Relaxed structures from a DFT study of the aqueous cleavage of the Si-C bond of Si(OH)3-CH3 (a cluster model of a low-k organosilicate) by NH2O⁻; 3 further explicit waters

They can include metastable forms and fragments. Learned potentials proposed many of the starting structures.

The reactants' complex (1 C, 14 H, 1 N, 7 O and 1 Si atoms, charge -1, singlet), relaxed in B3LYP-D4 in a continuum of water:
24
pbc="F F F"
O -0.063 0.856 -1.073
Si -1.141 -0.358 -0.625
O -0.315 -1.562 0.04
O -2.224 0.369 0.411
C -2.146 -0.849 -2.111
O 2.172 -1.673 -0.692
N 2.375 -0.392 -1.288
O -0.876 1.231 2.707
O 0.383 -1.221 2.541
O 0.407 2.796 0.788
H 0.864 0.494 -1.216
H 1.195 -1.666 -0.405
H -1.85 0.687 1.266
H -2.906 -1.603 -1.845
H -2.666 0.018 -2.551
H -1.496 -1.285 -2.887
H 2.732 -0.565 -2.232
H 3.143 0.049 -0.772
H -0.339 1.839 2.148
H -0.352 0.395 2.745
H 0.126 -1.373 1.571
H 1.351 -1.178 2.541
H 0.256 2.118 0.079
H 1.37 2.872 0.861

The products' complex (1 C, 14 H, 1 N, 7 O and 1 Si atoms, charge -1, singlet), relaxed in B3LYP-D4 in a continuum of water:
24
pbc="F F F"
O -0.719 0.2 2.17
Si 0.66 0.049 1.413
O 1.956 0.295 2.406
O 0.901 -1.425 0.698
C 2.101 -0.752 -2.744
O 0.87 1.237 0.227
N -0.119 1.204 -0.82
O -1.274 -1.37 -1.095
O -2.045 2.468 1.774
O -2.775 -1.174 1.266
H 1.666 -1.669 -2.323
H 2.838 0.163 2.028
H 0.214 -1.652 0.033
H 2.91 -1.012 -3.442
H 2.502 -0.133 -1.929
H 1.321 -0.191 -3.278
H 0.396 1.467 -1.665
H -0.754 1.983 -0.62
H -1.924 -1.387 -0.356
H -0.951 -0.431 -1.104
H -1.44 3.186 2.005
H -1.518 1.629 1.935
H -1.992 -0.677 1.663
H -2.823 -2.007 1.758

The products' complex (1 C, 14 H, 1 N, 7 O and 1 Si atoms, charge -1, singlet), relaxed in B3LYP-D4 in a continuum of water:
24
pbc="F F F"
O -0.688 0.217 2.18
Si 0.652 0.044 1.361
O 1.994 0.322 2.282
O 0.861 -1.449 0.678
C 2.243 -0.646 -2.66
O 0.799 1.198 0.132
N -0.239 1.133 -0.866
O -1.4 -1.45 -1.01
O -2.001 2.505 1.864
O -2.784 -1.181 1.416
H 1.267 -1.145 -2.573
H 2.858 0.175 1.871
H 0.145 -1.697 0.052
H 2.808 -1.083 -3.496
H 2.804 -0.78 -1.725
H 2.088 0.427 -2.843
H 0.236 1.367 -1.742
H -0.863 1.921 -0.664
H -2.014 -1.449 -0.241
H -1.083 -0.51 -1.061
H -1.41 3.091 1.369
H -1.479 1.656 1.977
H -1.984 -0.671 1.758
H -2.81 -1.994 1.941

An intermediate (1 C, 14 H, 1 N, 7 O and 1 Si atoms, charge -1, singlet), relaxed in B3LYP-D4 in a continuum of water:
24
pbc="F F F"
O -0.666 -1.208 1.256
Si -1.38 0.21 0.62
O -2.943 -0.35 1.284
O -1.364 1.607 1.592
C -1.985 0.3 -1.164
O 0.286 0.678 0.025
N 1.364 0.73 0.957
O 0.9 -2.695 -0.496
O 3.673 0.716 -0.519
O 1.511 -0.408 -2.076
H -1.304 -1.757 1.733
H -3.701 0.153 0.957
H -2.12 1.636 2.194
H -3.009 0.704 -1.219
H -1.339 0.903 -1.819
H -2.022 -0.722 -1.579
H 1.298 -0.115 1.536
H 1.169 1.513 1.591
H 0.342 -2.199 0.146
H 1.192 -1.999 -1.123
H 2.856 0.784 0.069
H 3.872 1.626 -0.781
H 0.958 0.019 -1.362
H 2.412 -0.126 -1.822

A reactant or product on its own (5 H, 1 N, 4 O and 1 Si atoms, singlet), relaxed in B3LYP-D4 in a continuum of water:
11
pbc="F F F"
N -1.403 1.113 0.411
O -0.249 0.428 0.963
Si 0.547 -0.448 -0.195
O 1.236 0.509 -1.323
O -0.434 -1.502 -0.961
O 1.717 -1.272 0.582
H -1.232 2.102 0.62
H -2.176 0.83 1.021
H 1.75 1.279 -1.036
H -1.237 -1.163 -1.386
H 1.481 -1.875 1.303
